Relaxed surfaces of InSe2Li3Cl2 (P-4m2)

Miller indices refer to the conventional cell with roughly a = 4.0 Å, c = 11.0 Å. A slab's termination, or an adsorbate's site, needn't be the most stable one. Unless it was free, the lattice is the bulk crystal's, which may come from another functional.

A (114) slab (12 Cl, 6 In, 18 Li and 12 Se atoms), relaxed in r2SCAN+rVV10:
48
Lattice="5.7694 0 0 0 15.9502 0 0 0 24.7487" pbc="T T F"
Se 4.199 5.515 7.068
Se 4.316 9.768 7.138
Cl 4.363 1.369 7.333
Li 5.412 3.374 7.457
Cl 4.445 13.506 7.612
In 5.375 7.671 7.793
Li 5.581 15.442 7.772
Li 5.744 11.628 7.854
Li 2.92 1.256 9.152
Se 1.43 3.301 9.193
In 2.862 5.434 9.286
Li 3.052 9.756 9.328
Li 2.99 13.423 9.409
Cl 1.516 15.318 9.368
Se 1.536 7.652 9.476
Cl 1.539 11.556 9.585
Se 4.359 1.261 11.249
Cl 4.401 13.268 11.343
Li 0.067 15.145 11.257
In 0.018 3.414 11.371
Se 4.362 5.568 11.406
Cl 4.379 9.498 11.373
Li 0.078 11.37 11.465
Li 0.076 7.638 11.558
Li 2.961 13.084 13.191
Li 2.962 9.351 13.284
Se 1.478 15.153 13.343
In 2.903 1.357 13.377
Cl 1.516 7.453 13.405
Cl 1.495 11.223 13.376
Se 1.474 3.51 13.5
Li 2.952 5.576 13.492
Cl 4.424 9.165 15.163
Li 0.105 7.298 15.34
Se 4.42 13.07 15.273
Cl 4.401 5.403 15.38
Li 0.167 10.965 15.42
In 5.746 15.287 15.463
Se 4.314 1.47 15.555
Li 0.035 3.515 15.597
Li 2.859 9.093 16.894
Li 2.697 5.28 16.977
In 2.49 13.05 16.955
Cl 1.56 7.216 17.137
Li 2.527 1.397 17.291
Cl 1.478 3.402 17.415
Se 1.431 10.953 17.611
Se 1.314 15.206 17.68

A (001) slab (4 Cl, 2 In, 6 Li and 4 Se atoms), relaxed in r2SCAN+rVV10 with the first 6 atoms held:
16
Lattice="5.7694 0 0 0 5.7694 0 0 0 25.3521" pbc="T T F"
Cl 1.442 1.442 10.829
Cl 4.327 4.327 10.829
Li 2.885 0 12.053
Li 0 2.885 12.053
Se 4.327 1.442 13.529
Se 1.442 4.327 13.529
Li 2.885 0 7.932
Cl 4.392 1.507 8.384
Cl 1.377 4.262 8.384
Li 0 0 9.604
Li 2.885 2.885 9.604
In 0 0 15.122
In 2.885 2.885 15.122
Se 1.582 1.302 16.728
Se 4.187 4.467 16.728
Li 0 2.885 17.518

A (113) slab (20 Cl, 10 In, 30 Li and 20 Se atoms), relaxed in r2SCAN+rVV10 with the first 30 atoms held:
80
Lattice="11.5388 0 0 2.8847 14.0057 0 0 0 25.6806" pbc="T T F"
Cl 4.327 2.481 10.954
Cl 10.096 2.481 10.954
Li 5.769 0.627 11.332
Li 11.539 0.627 11.332
Se 7.212 12.581 11.554
Se 12.981 12.581 11.554
In 2.885 10.441 11.706
In 8.654 10.441 11.706
Se 7.212 8.3 11.859
Se 12.981 8.3 11.859
Li 2.885 6.249 12.081
Li 8.654 6.249 12.081
Cl 1.442 4.395 12.459
Cl 7.212 4.395 12.459
Li 2.885 2.547 12.84
Li 8.654 2.547 12.84
Cl 1.442 0.698 13.222
Cl 7.212 0.698 13.222
Li 5.769 12.85 13.6
Li 11.539 12.85 13.6
Se 4.327 10.799 13.822
Se 10.096 10.799 13.822
In 5.769 8.658 13.974
In 11.539 8.658 13.974
Se 4.327 6.518 14.127
Se 10.096 6.518 14.127
Li 5.769 4.466 14.349
Li 11.539 4.466 14.349
Cl 4.327 2.613 14.727
Cl 10.096 2.613 14.727
Se 6.422 11.943 7.008
Se 13.125 12.182 7.337
Cl 12.592 7.808 7.878
Li 7.813 9.979 7.884
Cl 7.105 7.834 7.961
Li 2.087 9.773 7.966
In 4.049 12.273 8.204
Li 8.364 6.055 8.589
Cl 7.168 4.123 8.728
Cl 1.338 4.272 8.676
Li 2.476 6.23 8.651
Se 6.836 0.229 8.993
In 7.183 13.248 9.06
Li 2.804 2.69 9.188
Se 1.89 0.422 9.379
Li 8.326 2.296 9.352
In 11.484 12.311 9.395
Se 4.122 9.999 9.509
Se 9.94 10.184 9.452
Li 5.707 8.043 9.789
Li 11.368 8.103 9.828
Cl 4.275 6.161 10.165
Cl 10.041 6.182 10.211
Li 5.776 4.348 10.566
Li 11.523 4.355 10.551
Li 5.753 0.732 15.139
Li 11.549 0.757 15.109
Cl 7.157 12.91 15.495
Cl 12.935 12.945 15.488
Li 2.734 11.022 15.851
Li 8.587 11.039 15.897
Se 12.83 8.936 16.229
Se 7.027 9.076 16.157
Li 2.563 2.823 16.327
Se 7.637 4.66 16.296
In 2.827 6.805 16.285
Li 8.556 2.396 16.482
In 10.051 5.835 16.613
Se 1.068 4.878 16.685
Cl 1.39 1.008 16.947
Cl 7.126 0.782 17.013
Li 5.399 13.041 17.045
Li 11.238 12.885 17.09
In 6.918 6.814 17.482
Li 5.001 9.379 17.699
Li 10.706 9.049 17.802
Cl 9.949 11.166 17.76
Cl 4.014 11.385 17.753
Se 4.462 6.963 18.347
Se 9.291 7.115 18.682

A (101) slab (6 Cl, 3 In, 9 Li and 6 Se atoms), relaxed in r2SCAN+rVV10 with the first 10 atoms held:
24
Lattice="4.0796 0 0 0 11.7434 0 0 0 25.5203" pbc="T T F"
Se 2.04 10.399 10.699
Li 2.04 5.327 10.996
Se 0 6.71 11.508
Li 0 2.329 12.06
Cl 2.04 3.47 12.483
Li 2.04 11.074 13.125
Cl 0 0.478 13.55
In 0 7.492 13.973
Se 2.04 8.982 14.525
Li 2.04 3.91 14.821
Se 0 8.38 7.561
Li 2.04 7.144 7.671
Li 0 3.934 8.639
Cl 2.04 4.898 8.611
Li 2.04 0.669 9.367
Cl 0 1.857 9.596
In 0 8.911 9.998
Se 0 5.327 15.412
Li 0 0.994 15.989
Cl 2.04 2.143 16.219
Li 2.04 9.816 17.045
Cl 0 10.755 17.272
In 0 6.712 17.501
Se 2.04 7.578 18.72
